Relaxed structures: LiAgPbN2

In LiAgPbN2, every Ag atom was replaced by Cu or Au. Each began in the structure of LiAgPbN2, and the atoms and the lattice relaxed within its symmetry.

LiAgPbN2 (P-4m2), relaxed in PBE (GPAW):
{"group": "P-4m2", "cell": {"a": 3.884, "c": 5.174}, "sites": [["Ag", "1a", 0, 0, 0], ["Li", "1d", 0, 0, 0.5], ["N", "2g", 0, 0.5, 0.7171], ["Pb", "1c", 0.5, 0.5, 0.5]]}

LiAgPbN2 (P-4m2), relaxed in r2SCAN (VASP):
{"group": "P-4m2", "cell": {"a": 3.849, "c": 5.123}, "sites": [["Ag", "1a", 0, 0, 0], ["Li", "1d", 0, 0, 0.5], ["N", "2g", 0, 0.5, 0.7152], ["Pb", "1c", 0.5, 0.5, 0.5]]}

LiCuPbN2 (P-4m2), unstable to distortion according to a learned potential, relaxed in PBE (CP2K):
{"group": "P-4m2", "cell": {"a": 3.83, "c": 4.654}, "sites": [["Cu", "1a", 0, 0, 0], ["Li", "1d", 0, 0, 0.5], ["N", "2g", 0, 0.5, 0.7763], ["Pb", "1c", 0.5, 0.5, 0.5]]}

LiAuPbN2 (P-4m2), unstable to distortion according to a learned potential, relaxed in PBE (GPAW):
{"group": "P-4m2", "cell": {"a": 3.94, "c": 5.045}, "sites": [["Au", "1a", 0, 0, 0], ["Li", "1d", 0, 0, 0.5], ["N", "2g", 0, 0.5, 0.7265], ["Pb", "1c", 0.5, 0.5, 0.5]]}

LiAuPbN2 (P-4m2), unstable to distortion according to a learned potential, relaxed in r2SCAN (VASP):
{"group": "P-4m2", "cell": {"a": 3.904, "c": 4.969}, "sites": [["Au", "1a", 0, 0, 0], ["Li", "1d", 0, 0, 0.5], ["N", "2g", 0, 0.5, 0.7246], ["Pb", "1c", 0.5, 0.5, 0.5]]}

LiAuPbN2 (P-4m2), held on the lattice of LiAgPbN2, relaxed in PBEsol (VASP):
{"group": "P-4m2", "cell": {"a": 3.837, "c": 5.018}, "sites": [["Au", "1a", 0, 0, 0], ["Li", "1d", 0, 0, 0.5], ["N", "2g", 0, 0.5, 0.7361], ["Pb", "1c", 0.5, 0.5, 0.5]]}

LiAuPbN2 (P-4m2), held on the lattice of LiAgPbN2, relaxed in PBE (CP2K):
{"group": "P-4m2", "cell": {"a": 3.923, "c": 5.156}, "sites": [["Au", "1a", 0, 0, 0], ["Li", "1d", 0, 0, 0.5], ["N", "2g", 0, 0.5, 0.7336], ["Pb", "1c", 0.5, 0.5, 0.5]]}
